Relaxed point defects in RuTeSe (P213)

Each is one defect in a periodic cell, named by the atoms that it adds and removes. Nearby atoms may have rearranged, and its site needn't be the most stable one. Unless it was free, the lattice is the bulk crystal's, which may come from another functional.

Se in place of one Ru atom (Ru15Se17Te16, charge +2), loosely relaxed in r2SCAN+rVV10:
48
Lattice="6.1915 -6.1915 -6.1915 6.1915 6.1915 -6.1915 6.1915 -6.1915 6.1915" pbc="T T T"
Se 13.183 -0.856 -9.874
Ru 9.261 -0.04 -9.234
Se 10.041 -2.347 -8.532
Te 7.018 3.715 -7.01
Se 14.734 -5.419 -6.944
Te 13.123 -2.322 -6.946
Se 8.556 0.743 -6.943
Se 6.222 -6.159 -6.171
Ru 12.428 -6.157 -6.151
Ru 9.336 -3.146 -6.24
Ru 15.491 -3.12 -6.238
Ru 6.238 0.052 -6.166
Se 11.635 -3.87 -5.438
Te 10.052 -0.786 -5.43
Se 5.427 2.336 -5.419
Te 8.513 -3.887 -3.875
Te 14.711 -3.869 -3.865
Se 6.958 -0.761 -3.862
Te 8.52 2.312 -3.863
Se 13.127 -6.939 -3.841
Ru 12.358 -9.22 -3.15
Ru 6.153 -3.036 -3.15
Ru 12.35 -3.056 -3.146
Ru 9.258 -0.042 -3.066
Ru 6.145 3.109 -3.125
Ru 9.255 -6.241 -3.044
Se 3.856 -2.337 -2.356
Se 10.029 -2.345 -2.358
Se 10.036 -8.522 -2.345
Te 5.437 -5.41 -2.335
Te 11.61 -5.413 -2.335
Te 5.45 0.751 -2.338
Se 2.525 0.808 -0.86
Te 13.163 -8.503 -0.782
Se 8.527 -5.431 -0.754
Te 6.953 -2.319 -0.782
Ru 9.31 -3.137 -0.051
Ru 6.217 -6.149 0.046
Ru 3.149 -3.141 -0.043
Te 10.052 -6.947 0.736
Se 5.452 -3.851 0.734
Se 11.539 -9.874 0.787
Te 3.863 -0.776 0.765
Te 9.899 -0.832 0.823
Se 6.958 -6.953 2.345
Te 8.526 -3.875 2.316
Ru 9.277 -6.242 3.102
Te 5.382 -5.348 3.705

Se in place of one Ru atom (Ru15Se17Te16, charge +4, atomic moments summing to 1.8 μB), loosely relaxed in r2SCAN+rVV10:
48
Lattice="6.1915 -6.1915 -6.1915 6.1915 6.1915 -6.1915 6.1915 -6.1915 6.1915" pbc="T T T"
Se 13.201 -0.862 -9.828
Ru 9.252 -0.043 -9.231
Se 10.042 -2.347 -8.539
Te 6.982 -2.314 -6.974
Te 7.026 3.679 -7.017
Se 14.721 -5.431 -6.946
Te 13.125 -2.32 -6.93
Se 8.554 0.736 -6.939
Se 6.222 -6.168 -6.175
Ru 9.338 -3.151 -6.248
Ru 15.504 -3.145 -6.245
Ru 6.236 0.06 -6.165
Ru 12.429 -6.157 -6.148
Se 11.644 -3.879 -5.431
Te 10.053 -0.789 -5.426
Te 8.521 -3.88 -3.882
Te 14.712 -3.874 -3.864
Se 6.965 -0.756 -3.866
Te 8.531 2.311 -3.869
Se 13.119 -6.942 -3.841
Ru 6.155 -3.046 -3.159
Ru 12.359 -9.23 -3.14
Ru 9.241 -6.238 -3.056
Ru 12.347 -3.046 -3.138
Ru 6.153 3.125 -3.146
Ru 9.26 -0.051 -3.046
Se 10.033 -8.522 -2.351
Se 3.855 -2.333 -2.364
Se 10.026 -2.348 -2.354
Te 5.418 -5.412 -2.323
Te 11.604 -5.418 -2.332
Te 5.456 0.751 -2.338
Se 2.54 0.807 -0.866
Se 8.52 -5.424 -0.761
Te 6.954 -2.315 -0.779
Ru 9.325 -3.138 -0.052
Ru 3.148 -3.138 -0.05
Ru 6.218 -6.144 0.052
Te 10.042 -6.937 0.73
Se 5.451 -3.847 0.73
Se 11.521 -9.808 0.815
Se 11.607 -3.855 0.765
Te 3.863 -0.776 0.758
Te 9.892 -0.83 0.828
Se 6.967 -6.948 2.335
Te 8.528 -3.87 2.316
Ru 9.269 -6.242 3.102
Te 5.374 -5.349 3.683

Se in place of one Ru atom (Ru15Se17Te16, charge +3, atomic moments summing to 0.9 μB), loosely relaxed in r2SCAN+rVV10:
48
Lattice="6.1915 -6.1915 -6.1915 6.1915 6.1915 -6.1915 6.1915 -6.1915 6.1915" pbc="T T T"
Se 13.189 -0.858 -9.872
Ru 9.253 -0.041 -9.237
Se 10.043 -2.345 -8.54
Se 14.72 -5.429 -6.953
Te 7.023 3.683 -7.011
Te 13.129 -2.316 -6.938
Se 8.557 0.737 -6.943
Se 6.231 -6.168 -6.172
Ru 9.337 -3.149 -6.25
Ru 15.504 -3.141 -6.245
Ru 6.237 0.062 -6.161
Ru 12.426 -6.156 -6.15
Se 11.641 -3.872 -5.432
Te 10.052 -0.788 -5.428
Se 5.417 2.348 -5.403
Te 8.524 -3.884 -3.881
Te 14.711 -3.869 -3.868
Se 6.961 -0.767 -3.858
Te 8.526 2.31 -3.865
Se 13.121 -6.936 -3.841
Ru 12.356 -9.221 -3.151
Ru 6.155 -3.057 -3.156
Ru 12.35 -3.045 -3.135
Ru 9.253 -0.045 -3.064
Ru 6.152 3.107 -3.122
Ru 9.253 -6.238 -3.048
Se 10.034 -8.519 -2.351
Se 3.859 -2.34 -2.361
Se 10.026 -2.34 -2.355
Te 5.428 -5.424 -2.33
Te 11.607 -5.411 -2.33
Te 5.45 0.746 -2.339
Se 2.535 0.803 -0.866
Te 13.171 -8.503 -0.791
Se 8.52 -5.428 -0.762
Te 6.953 -2.317 -0.778
Ru 6.216 -6.144 0.048
Ru 3.148 -3.137 -0.048
Ru 9.322 -3.139 -0.046
Te 10.044 -6.938 0.731
Se 5.448 -3.851 0.731
Se 11.526 -9.813 0.808
Te 3.862 -0.774 0.764
Te 9.894 -0.827 0.824
Se 6.957 -6.945 2.343
Te 8.526 -3.875 2.319
Ru 9.279 -6.247 3.101
Te 5.378 -5.35 3.706

Se in place of one Ru atom (Ru15Se17Te16, charge +5, atomic moments summing to 2.7 μB), loosely relaxed in r2SCAN+rVV10:
48
Lattice="6.1915 -6.1915 -6.1915 6.1915 6.1915 -6.1915 6.1915 -6.1915 6.1915" pbc="T T T"
Se 13.207 -0.867 -9.808
Ru 9.261 -0.043 -9.238
Se 10.039 -2.347 -8.541
Se 14.719 -5.424 -6.957
Te 7.024 3.678 -7.019
Te 13.124 -2.321 -6.928
Se 8.552 0.734 -6.942
Se 6.214 -6.18 -6.178
Ru 9.328 -3.165 -6.249
Ru 15.508 -3.143 -6.244
Ru 6.237 0.06 -6.164
Ru 12.433 -6.155 -6.146
Se 11.641 -3.877 -5.429
Te 10.053 -0.788 -5.432
Te 8.518 -3.88 -3.875
Te 14.712 -3.87 -3.864
Se 6.963 -0.759 -3.867
Te 8.531 2.31 -3.867
Se 13.117 -6.941 -3.84
Ru 6.153 -3.046 -3.158
Ru 12.353 -9.234 -3.143
Ru 9.24 -6.239 -3.057
Ru 12.344 -3.044 -3.14
Ru 6.153 3.129 -3.148
Ru 9.262 -0.052 -3.048
Se 10.031 -8.522 -2.35
Se 3.854 -2.338 -2.359
Se 10.029 -2.348 -2.361
Te 5.42 -5.408 -2.32
Te 11.608 -5.416 -2.331
Te 5.463 0.748 -2.341
Se 2.587 0.827 -0.873
Te 13.161 -8.504 -0.786
Se 8.521 -5.417 -0.754
Te 6.955 -2.313 -0.78
Ru 9.337 -3.131 -0.055
Ru 3.145 -3.139 -0.048
Ru 6.219 -6.142 0.053
Te 10.048 -6.931 0.73
Se 5.449 -3.847 0.725
Se 11.52 -9.802 0.818
Se 11.615 -3.858 0.766
Te 3.873 -0.786 0.771
Te 9.863 -0.834 0.83
Se 6.957 -6.958 2.327
Te 8.525 -3.868 2.317
Ru 9.253 -6.243 3.12
Te 5.372 -5.348 3.669
